Relaxed structures from a DFT study of SiIN(C(CH3)(NCH(CH3)2))(CH(CH3)2) adsorbed on Si-terminated NiSi2(111)

They can include metastable forms and reference structures, such as a clean host or a free molecule. Learned potentials proposed many of the starting structures, and made any amorphous part.

A slab (C8H17IN2Ni48Si97), relaxed in rev-vdW-DF2 with the first 72 atoms held:
173
Lattice="13.3188 0 0 -6.6594 11.5344 0 0 0 30" pbc="T T F"
Si 2.22 0 6
Si 8.879 0 6
Si -1.11 1.922 6
Si 5.549 1.922 6
Si 2.22 3.845 6
Si 8.879 3.845 6
Si -1.11 5.767 6
Si 5.55 5.767 6
Si -4.44 7.69 6
Si 2.22 7.69 6
Si -1.11 9.612 6
Si 5.55 9.612 6
Ni 4.44 0 6.785
Ni 11.099 0 6.785
Ni 1.11 1.922 6.785
Ni 7.769 1.922 6.785
Ni -2.22 3.845 6.785
Ni 4.44 3.845 6.785
Ni 1.11 5.767 6.785
Ni 7.769 5.767 6.785
Ni -2.22 7.69 6.785
Ni 4.44 7.69 6.785
Ni -5.549 9.612 6.785
Ni 1.11 9.612 6.785
Si 0 0 7.57
Si 6.659 0 7.57
Si 3.33 1.922 7.57
Si 9.989 1.922 7.57
Si 0 3.845 7.57
Si 6.659 3.845 7.57
Si -3.33 5.767 7.57
Si 3.33 5.767 7.57
Si 0 7.69 7.57
Si 6.659 7.69 7.57
Si -3.33 9.612 7.57
Si 3.33 9.612 7.57
Si 4.44 0 9.139
Si 11.099 0 9.139
Si 1.11 1.922 9.139
Si 7.769 1.922 9.139
Si -2.22 3.845 9.139
Si 4.44 3.845 9.139
Si 1.11 5.767 9.139
Si 7.769 5.767 9.139
Si -2.22 7.69 9.139
Si 4.44 7.69 9.139
Si -5.549 9.612 9.139
Si 1.11 9.612 9.139
Ni 0 0 9.924
Ni 6.659 0 9.924
Ni 3.33 1.922 9.924
Ni 9.989 1.922 9.924
Ni 0 3.845 9.924
Ni 6.659 3.845 9.924
Ni -3.33 5.767 9.924
Ni 3.33 5.767 9.924
Ni 0 7.69 9.924
Ni 6.659 7.69 9.924
Ni -3.33 9.612 9.924
Ni 3.33 9.612 9.924
Si 2.22 0 10.709
Si 8.879 0 10.709
Si -1.11 1.922 10.709
Si 5.549 1.922 10.709
Si 2.22 3.845 10.709
Si 8.879 3.845 10.709
Si -1.11 5.767 10.709
Si 5.55 5.767 10.709
Si -4.44 7.69 10.709
Si 2.22 7.69 10.709
Si -1.11 9.612 10.709
Si 5.55 9.612 10.709
Si 0.005 0.011 12.268
Si 6.664 0.008 12.277
Si 3.329 1.941 12.273
Si 9.98 1.914 12.291
Si -0.001 3.853 12.274
Si 6.666 3.86 12.272
Si -3.321 5.773 12.274
Si 3.334 5.782 12.28
Si 0.011 7.701 12.281
Si 6.679 7.697 12.273
Si -3.311 9.62 12.284
Si 3.336 9.618 12.279
Ni 5.55 1.939 13.046
Ni 2.222 0.012 13.056
Ni -1.111 1.925 13.06
Ni 2.213 3.859 13.07
Ni 8.881 3.853 13.062
Ni -1.105 5.772 13.056
Ni 5.562 5.782 13.066
Ni -4.419 7.694 13.077
Ni 2.227 7.703 13.073
Ni -1.088 9.622 13.082
Ni 5.567 9.616 13.052
Ni 2.204 11.51 13.107
Si 4.444 0.009 13.831
Si 1.106 1.928 13.844
Si 7.771 1.929 13.835
Si -2.218 3.853 13.848
Si 4.435 3.863 13.844
Si -5.538 9.615 13.844
Si 4.439 11.528 13.844
Si 1.106 5.784 13.866
Si 7.778 5.77 13.86
Si -2.195 7.693 13.88
Si 4.445 7.697 13.852
Si 1.111 9.586 13.945
Si 2.223 0.017 15.427
Si 12.191 1.92 15.434
Si 5.518 1.998 15.404
Si 8.883 3.847 15.445
Si 2.216 3.864 15.447
Si -1.114 5.77 15.447
Si 5.567 5.777 15.448
Si 5.567 9.619 15.42
Si -4.409 7.691 15.451
Si 2.237 7.675 15.461
Si -1.092 9.635 15.467
Si 2.186 11.508 15.499
Ni 4.441 0.036 16.125
Ni 11.087 -0.001 16.142
Ni 1.105 1.923 16.149
Ni 7.761 1.944 16.128
Ni -2.222 3.854 16.155
Ni 4.429 3.879 16.162
Ni 1.1 5.785 16.176
Ni 7.79 5.774 16.17
Ni -2.176 7.707 16.202
Ni 4.46 7.695 16.158
Ni -5.537 9.62 16.152
Ni 1.099 9.514 16.321
Si 13.312 0.003 16.88
Si 6.602 0.164 16.931
Si 3.328 1.936 16.906
Si 9.982 1.932 16.931
Si -0.01 3.831 16.85
Si 6.657 3.853 16.917
Si -3.308 5.784 16.91
Si 3.336 5.783 16.922
Si 6.677 7.697 16.891
Si -3.315 9.632 16.854
Si 3.403 9.601 16.932
Si -0.012 7.606 17.155
Si 0.602 10.111 18.432
H 0.904 5.595 18.678
N -0.071 7.333 19.079
H -1.966 11.12 19.053
N -0.791 9.488 19.424
H -1.43 5.056 19.57
C 0.51 6.062 19.596
H -3.42 9.045 19.641
C -0.671 8.219 19.875
C -1.792 10.484 19.938
H 2.464 6.939 19.956
H -0.066 4.048 20.078
I 2.412 10.5 20.148
C -0.5 5.056 20.159
H -3.919 10.663 20.157
C -3.155 9.884 20.301
C 1.732 6.308 20.48
H 6.313 0.4 20.701
H 2.212 5.342 20.698
C -1.241 11.392 21.037
H -0.749 5.224 21.215
H -2.111 7.285 21.171
C -1.169 7.851 21.242
H 4.65 0.601 21.297
H -3.219 9.549 21.345
H 1.494 6.79 21.44
H -0.439 7.215 21.75
H -1.33 8.741 21.852
H -0.979 10.837 21.951

A slab (C8H17IN2Ni48Si97), relaxed in rev-vdW-DF2 with the first 72 atoms held:
173
Lattice="13.3188 0 0 -6.6594 11.5344 0 0 0 30" pbc="T T F"
Si 2.22 0 6
Si 8.879 0 6
Si -1.11 1.922 6
Si 5.549 1.922 6
Si 2.22 3.845 6
Si 8.879 3.845 6
Si -1.11 5.767 6
Si 5.55 5.767 6
Si -4.44 7.69 6
Si 2.22 7.69 6
Si -1.11 9.612 6
Si 5.55 9.612 6
Ni 4.44 0 6.785
Ni 11.099 0 6.785
Ni 1.11 1.922 6.785
Ni 7.769 1.922 6.785
Ni -2.22 3.845 6.785
Ni 4.44 3.845 6.785
Ni 1.11 5.767 6.785
Ni 7.769 5.767 6.785
Ni -2.22 7.69 6.785
Ni 4.44 7.69 6.785
Ni -5.549 9.612 6.785
Ni 1.11 9.612 6.785
Si 0 0 7.57
Si 6.659 0 7.57
Si 3.33 1.922 7.57
Si 9.989 1.922 7.57
Si 0 3.845 7.57
Si 6.659 3.845 7.57
Si -3.33 5.767 7.57
Si 3.33 5.767 7.57
Si 0 7.69 7.57
Si 6.659 7.69 7.57
Si -3.33 9.612 7.57
Si 3.33 9.612 7.57
Si 4.44 0 9.139
Si 11.099 0 9.139
Si 1.11 1.922 9.139
Si 7.769 1.922 9.139
Si -2.22 3.845 9.139
Si 4.44 3.845 9.139
Si 1.11 5.767 9.139
Si 7.769 5.767 9.139
Si -2.22 7.69 9.139
Si 4.44 7.69 9.139
Si -5.549 9.612 9.139
Si 1.11 9.612 9.139
Ni 0 0 9.924
Ni 6.659 0 9.924
Ni 3.33 1.922 9.924
Ni 9.989 1.922 9.924
Ni 0 3.845 9.924
Ni 6.659 3.845 9.924
Ni -3.33 5.767 9.924
Ni 3.33 5.767 9.924
Ni 0 7.69 9.924
Ni 6.659 7.69 9.924
Ni -3.33 9.612 9.924
Ni 3.33 9.612 9.924
Si 2.22 0 10.709
Si 8.879 0 10.709
Si -1.11 1.922 10.709
Si 5.549 1.922 10.709
Si 2.22 3.845 10.709
Si 8.879 3.845 10.709
Si -1.11 5.767 10.709
Si 5.55 5.767 10.709
Si -4.44 7.69 10.709
Si 2.22 7.69 10.709
Si -1.11 9.612 10.709
Si 5.55 9.612 10.709
Si 0 0 12.272
Si 6.662 0.018 12.274
Si 3.33 1.936 12.28
Si 9.996 1.931 12.269
Si 0.008 3.852 12.281
Si 6.67 3.859 12.273
Si -3.305 5.78 12.289
Si 3.329 5.772 12.281
Si 0.005 7.699 12.278
Si 6.663 7.698 12.274
Si -3.331 9.623 12.271
Si 3.329 9.61 12.285
Ni -1.114 9.629 13.045
Ni 2.214 0.004 13.065
Ni 8.885 0.011 13.057
Ni -1.107 1.918 13.055
Ni 5.553 1.942 13.068
Ni 2.218 3.854 13.077
Ni 8.893 3.853 13.057
Ni -1.072 5.777 13.104
Ni 5.556 5.774 13.055
Ni -4.438 7.7 13.061
Ni 2.212 7.681 13.085
Ni 5.549 9.613 13.073
Si 4.432 0.017 13.844
Si 7.776 1.932 13.843
Si -2.206 3.846 13.845
Si 7.771 5.771 13.845
Si -2.22 7.697 13.835
Si 1.108 9.619 13.824
Si 11.099 0.001 13.852
Si 1.109 1.925 13.853
Si 4.437 3.861 13.863
Si 1.136 5.757 13.948
Si 4.436 7.682 13.858
Si -5.551 9.613 13.859
Si 8.885 0.003 15.435
Si 5.548 1.938 15.441
Si 12.206 1.919 15.424
Si 8.902 3.865 15.432
Si 5.558 5.78 15.444
Si -4.437 7.693 15.443
Si -1.149 9.677 15.405
Si -4.44 11.533 15.446
Si 2.229 3.826 15.468
Si -1.066 5.785 15.492
Si 2.205 7.701 15.473
Si 5.536 9.605 15.452
Ni 7.786 1.931 16.145
Ni -2.203 3.861 16.142
Ni -2.228 7.712 16.126
Ni 1.089 9.635 16.114
Ni 4.428 0.031 16.162
Ni 11.098 0.003 16.165
Ni 1.108 1.911 16.158
Ni 4.444 3.86 16.169
Ni 7.771 5.775 16.15
Ni 4.418 7.681 16.162
Ni 7.765 9.609 16.167
Ni 1.202 5.737 16.329
Si 6.683 3.845 16.847
Si 6.661 0.022 16.882
Si 3.329 1.932 16.931
Si 10.001 1.942 16.88
Si -0.014 3.781 16.948
Si -3.326 5.785 16.933
Si 6.647 7.689 16.898
Si -0.081 7.805 16.887
Si -3.325 9.621 16.917
Si 3.313 9.615 16.92
Si 6.658 11.53 16.886
Si 3.413 5.743 17.079
Si 0.865 6.442 18.464
H 4.509 3.941 18.799
N 3.673 5.797 18.924
H 0.322 9.56 19.006
H 6.421 5.627 19.245
N 2.056 7.362 19.531
C 4.457 4.707 19.591
C 3.304 6.88 19.649
H 5.268 7.614 19.918
C 5.903 5.01 19.994
C 0.291 9.133 20.016
H 6.448 4.055 20.062
I -0.6 5.244 20.121
H -0.546 8.423 20.087
H 2.387 9.293 20.29
H 2.642 3.812 20.398
C 1.623 8.508 20.413
C 4.337 7.563 20.499
C 3.641 4.117 20.741
H 0.091 9.956 20.718
H 4.046 8.578 20.782
H 5.982 5.501 20.974
H 4.156 3.229 21.137
H 4.545 7 21.42
H 3.518 4.831 21.572
C 1.556 8.053 21.877
H 0.734 7.336 22.009
H 2.481 7.578 22.225
H 1.361 8.925 22.517

A slab (C8H17IN2Ni48Si97), relaxed in rev-vdW-DF2 with the first 72 atoms held:
173
Lattice="13.3188 0 0 -6.6594 11.5344 0 0 0 30" pbc="T T F"
Si 2.22 0 6
Si 8.879 0 6
Si -1.11 1.922 6
Si 5.549 1.922 6
Si 2.22 3.845 6
Si 8.879 3.845 6
Si -1.11 5.767 6
Si 5.55 5.767 6
Si -4.44 7.69 6
Si 2.22 7.69 6
Si -1.11 9.612 6
Si 5.55 9.612 6
Ni 4.44 0 6.785
Ni 11.099 0 6.785
Ni 1.11 1.922 6.785
Ni 7.769 1.922 6.785
Ni -2.22 3.845 6.785
Ni 4.44 3.845 6.785
Ni 1.11 5.767 6.785
Ni 7.769 5.767 6.785
Ni -2.22 7.69 6.785
Ni 4.44 7.69 6.785
Ni -5.549 9.612 6.785
Ni 1.11 9.612 6.785
Si 0 0 7.57
Si 6.659 0 7.57
Si 3.33 1.922 7.57
Si 9.989 1.922 7.57
Si 0 3.845 7.57
Si 6.659 3.845 7.57
Si -3.33 5.767 7.57
Si 3.33 5.767 7.57
Si 0 7.69 7.57
Si 6.659 7.69 7.57
Si -3.33 9.612 7.57
Si 3.33 9.612 7.57
Si 4.44 0 9.139
Si 11.099 0 9.139
Si 1.11 1.922 9.139
Si 7.769 1.922 9.139
Si -2.22 3.845 9.139
Si 4.44 3.845 9.139
Si 1.11 5.767 9.139
Si 7.769 5.767 9.139
Si -2.22 7.69 9.139
Si 4.44 7.69 9.139
Si -5.549 9.612 9.139
Si 1.11 9.612 9.139
Ni 0 0 9.924
Ni 6.659 0 9.924
Ni 3.33 1.922 9.924
Ni 9.989 1.922 9.924
Ni 0 3.845 9.924
Ni 6.659 3.845 9.924
Ni -3.33 5.767 9.924
Ni 3.33 5.767 9.924
Ni 0 7.69 9.924
Ni 6.659 7.69 9.924
Ni -3.33 9.612 9.924
Ni 3.33 9.612 9.924
Si 2.22 0 10.709
Si 8.879 0 10.709
Si -1.11 1.922 10.709
Si 5.549 1.922 10.709
Si 2.22 3.845 10.709
Si 8.879 3.845 10.709
Si -1.11 5.767 10.709
Si 5.55 5.767 10.709
Si -4.44 7.69 10.709
Si 2.22 7.69 10.709
Si -1.11 9.612 10.709
Si 5.55 9.612 10.709
Si 0.002 0.02 12.271
Si 3.33 1.929 12.271
Si 9.988 1.944 12.286
Si 0.006 3.857 12.274
Si 6.665 3.854 12.279
Si -3.329 5.779 12.281
Si 3.355 5.773 12.289
Si 0.01 7.695 12.274
Si 6.667 7.701 12.279
Si -3.329 9.617 12.281
Si 3.336 9.622 12.268
Si 0.002 11.533 12.274
Ni 5.547 1.919 13.046
Ni 2.215 0.012 13.064
Ni 8.883 0.003 13.058
Ni -1.109 1.939 13.072
Ni 2.224 3.849 13.061
Ni 8.872 3.869 13.09
Ni -1.102 5.776 13.056
Ni 5.588 5.774 13.107
Ni -4.442 7.694 13.075
Ni 2.233 7.696 13.057
Ni -1.106 9.608 13.068
Ni 5.552 9.633 13.052
Si 11.099 0.01 13.849
Si 7.768 1.924 13.831
Si 4.442 3.847 13.837
Si 1.113 5.77 13.845
Si 4.454 7.698 13.844
Si -5.55 9.618 13.85
Si 1.115 9.611 13.846
Si -2.225 11.527 13.841
Si 1.111 1.931 13.857
Si -2.223 3.865 13.865
Si -2.223 7.683 13.863
Si 7.795 5.786 13.952
Si 2.221 0.017 15.445
Si 8.884 0.005 15.432
Si -1.112 1.948 15.447
Si 5.515 1.866 15.402
Si 2.231 3.856 15.441
Si -1.096 5.767 15.446
Si 2.244 7.688 15.433
Si -1.112 9.607 15.444
Si 5.548 9.632 15.419
Si 8.861 3.854 15.481
Si 5.599 5.761 15.498
Si -4.427 7.724 15.464
Ni 7.755 1.911 16.125
Ni 4.444 3.834 16.131
Ni 4.459 7.689 16.139
Ni 1.124 9.619 16.15
Ni 11.102 0.012 16.16
Ni 1.112 1.942 16.165
Ni 11.081 3.87 16.174
Ni 1.118 5.771 16.15
Ni -2.216 7.68 16.169
Ni -5.55 9.639 16.155
Ni -2.231 11.514 16.159
Ni 7.863 5.819 16.333
Si 0.029 7.699 16.847
Si 0.002 0.021 16.886
Si 6.657 0 16.891
Si 3.341 1.926 16.915
Si 9.989 1.937 16.886
Si 6.578 3.713 16.932
Si -0.006 3.86 16.903
Si 3.339 5.763 16.93
Si 6.644 7.777 16.943
Si -3.331 9.614 16.928
Si 3.342 9.611 16.885
Si -3.241 5.801 17.107
Si 7.51 5.156 18.45
H -2.033 7.559 18.743
N -2.961 5.758 18.966
H 8.309 1.533 19.139
H -0.223 5.818 19.337
N 8.67 4.279 19.565
C -2.143 6.852 19.582
C 9.908 4.755 19.752
C -0.719 6.509 20.034
H -0.129 7.439 20.041
H 6.961 3.294 20.108
I 5.961 6.302 20.074
C 8.464 1.81 20.19
H -1.5 4.036 20.326
H -3.928 7.895 20.261
H 9.519 1.63 20.438
C 8.011 3.247 20.443
C -2.955 7.57 20.659
H 7.853 1.139 20.812
C 10.827 4.156 20.777
H -0.678 6.087 21.047
H -2.407 8.464 20.994
H 10.476 3.181 21.112
H -3.135 6.938 21.543
H -2.392 4.806 21.659
C 8.002 3.63 21.929
H 7.81 4.703 22.061
H 7.184 3.083 22.42
H 8.931 3.365 22.451

A slab (C8H17IN2Ni48Si97), relaxed in rev-vdW-DF2 with the first 72 atoms held:
173
Lattice="13.3188 0 0 -6.6594 11.5344 0 0 0 30" pbc="T T F"
Si 2.22 0 6
Si 8.879 0 6
Si -1.11 1.922 6
Si 5.549 1.922 6
Si 2.22 3.845 6
Si 8.879 3.845 6
Si -1.11 5.767 6
Si 5.55 5.767 6
Si -4.44 7.69 6
Si 2.22 7.69 6
Si -1.11 9.612 6
Si 5.55 9.612 6
Ni 4.44 0 6.785
Ni 11.099 0 6.785
Ni 1.11 1.922 6.785
Ni 7.769 1.922 6.785
Ni -2.22 3.845 6.785
Ni 4.44 3.845 6.785
Ni 1.11 5.767 6.785
Ni 7.769 5.767 6.785
Ni -2.22 7.69 6.785
Ni 4.44 7.69 6.785
Ni -5.549 9.612 6.785
Ni 1.11 9.612 6.785
Si 0 0 7.57
Si 6.659 0 7.57
Si 3.33 1.922 7.57
Si 9.989 1.922 7.57
Si 0 3.845 7.57
Si 6.659 3.845 7.57
Si -3.33 5.767 7.57
Si 3.33 5.767 7.57
Si 0 7.69 7.57
Si 6.659 7.69 7.57
Si -3.33 9.612 7.57
Si 3.33 9.612 7.57
Si 4.44 0 9.139
Si 11.099 0 9.139
Si 1.11 1.922 9.139
Si 7.769 1.922 9.139
Si -2.22 3.845 9.139
Si 4.44 3.845 9.139
Si 1.11 5.767 9.139
Si 7.769 5.767 9.139
Si -2.22 7.69 9.139
Si 4.44 7.69 9.139
Si -5.549 9.612 9.139
Si 1.11 9.612 9.139
Ni 0 0 9.924
Ni 6.659 0 9.924
Ni 3.33 1.922 9.924
Ni 9.989 1.922 9.924
Ni 0 3.845 9.924
Ni 6.659 3.845 9.924
Ni -3.33 5.767 9.924
Ni 3.33 5.767 9.924
Ni 0 7.69 9.924
Ni 6.659 7.69 9.924
Ni -3.33 9.612 9.924
Ni 3.33 9.612 9.924
Si 2.22 0 10.709
Si 8.879 0 10.709
Si -1.11 1.922 10.709
Si 5.549 1.922 10.709
Si 2.22 3.845 10.709
Si 8.879 3.845 10.709
Si -1.11 5.767 10.709
Si 5.55 5.767 10.709
Si -4.44 7.69 10.709
Si 2.22 7.69 10.709
Si -1.11 9.612 10.709
Si 5.55 9.612 10.709
Si 0.006 0.008 12.277
Si 6.665 0.006 12.273
Si 3.329 1.92 12.284
Si 9.988 1.934 12.271
Si 6.658 3.841 12.274
Si 0 3.864 12.273
Si -3.329 5.781 12.28
Si 3.335 5.777 12.269
Si 0.01 7.704 12.274
Si 6.667 7.696 12.28
Si -3.329 9.617 12.28
Si 3.356 9.625 12.29
Ni -1.113 1.938 13.044
Ni 8.883 0.011 13.062
Ni 5.547 1.915 13.077
Ni 8.872 3.848 13.065
Ni 2.223 3.857 13.053
Ni -1.107 5.788 13.07
Ni 5.551 5.761 13.055
Ni -4.441 7.698 13.076
Ni 2.232 7.7 13.059
Ni -1.104 9.618 13.056
Ni 5.591 9.621 13.108
Ni -4.446 11.526 13.081
Si 11.1 0.006 13.836
Si 1.109 1.929 13.822
Si 4.438 3.842 13.848
Si -2.228 3.861 13.842
Si 1.115 5.777 13.842
Si 4.453 7.69 13.845
Si 1.11 9.618 13.848
Si 7.768 1.922 13.86
Si 7.767 5.771 13.853
Si -2.224 7.707 13.868
Si -2.226 11.52 13.877
Si -5.519 9.601 13.951
Si 8.884 0.006 15.444
Si -1.149 1.992 15.403
Si 8.874 3.843 15.446
Si 2.219 3.855 15.426
Si -1.113 5.788 15.445
Si 5.545 5.763 15.424
Si 2.244 7.712 15.433
Si -1.1 9.626 15.447
Si 2.203 0.005 15.463
Si 5.539 1.905 15.453
Si -4.427 7.676 15.467
Si 5.598 9.632 15.499
Ni 11.092 0.025 16.128
Ni 1.091 1.945 16.111
Ni 1.126 5.778 16.145
Ni 4.457 7.707 16.144
Ni 7.762 1.917 16.169
Ni 4.437 3.844 16.158
Ni -2.233 3.878 16.16
Ni 7.765 5.759 16.157
Ni -2.219 7.717 16.176
Ni 1.114 9.626 16.156
Ni -2.247 11.514 16.199
Ni -5.447 9.583 16.334
Si 0.031 7.696 16.843
Si 13.233 0.123 16.894
Si 3.313 1.922 16.871
Si 9.994 1.934 16.918
Si 6.656 3.842 16.887
Si 0.001 3.862 16.891
Si -3.334 5.777 16.922
Si 3.342 5.783 16.88
Si 6.645 7.631 16.945
Si 3.337 9.631 16.933
Si -0.012 11.532 16.91
Si -3.251 9.599 17.148
Si -5.755 10.32 18.456
H -2.008 7.8 18.631
H 0.224 1.81 19.15
N -2.997 9.524 19.055
H 2.54 2.509 19.449
H -0.323 9.528 19.528
N -4.554 11.182 19.538
C -2.182 8.374 19.556
H -3.938 7.155 19.945
H -0.144 7.818 19.945
C -3.46 10.46 19.89
C 0.266 1.312 20.129
C -0.784 8.703 20.091
H 12.809 0.537 20.178
I 6.23 9.004 20.155
C 1.666 0.783 20.433
C 2.659 1.948 20.388
H 3.708 1.633 20.454
C -3.006 7.448 20.45
H -2.425 6.533 20.644
H 0.03 2.067 20.894
H -1.771 11.137 21.009
H 2.452 2.636 21.222
H -0.765 8.947 21.162
C -2.762 10.699 21.2
H -3.271 7.889 21.423
H 1.618 0.367 21.453
H -2.604 9.75 21.72
H -3.312 11.363 21.867
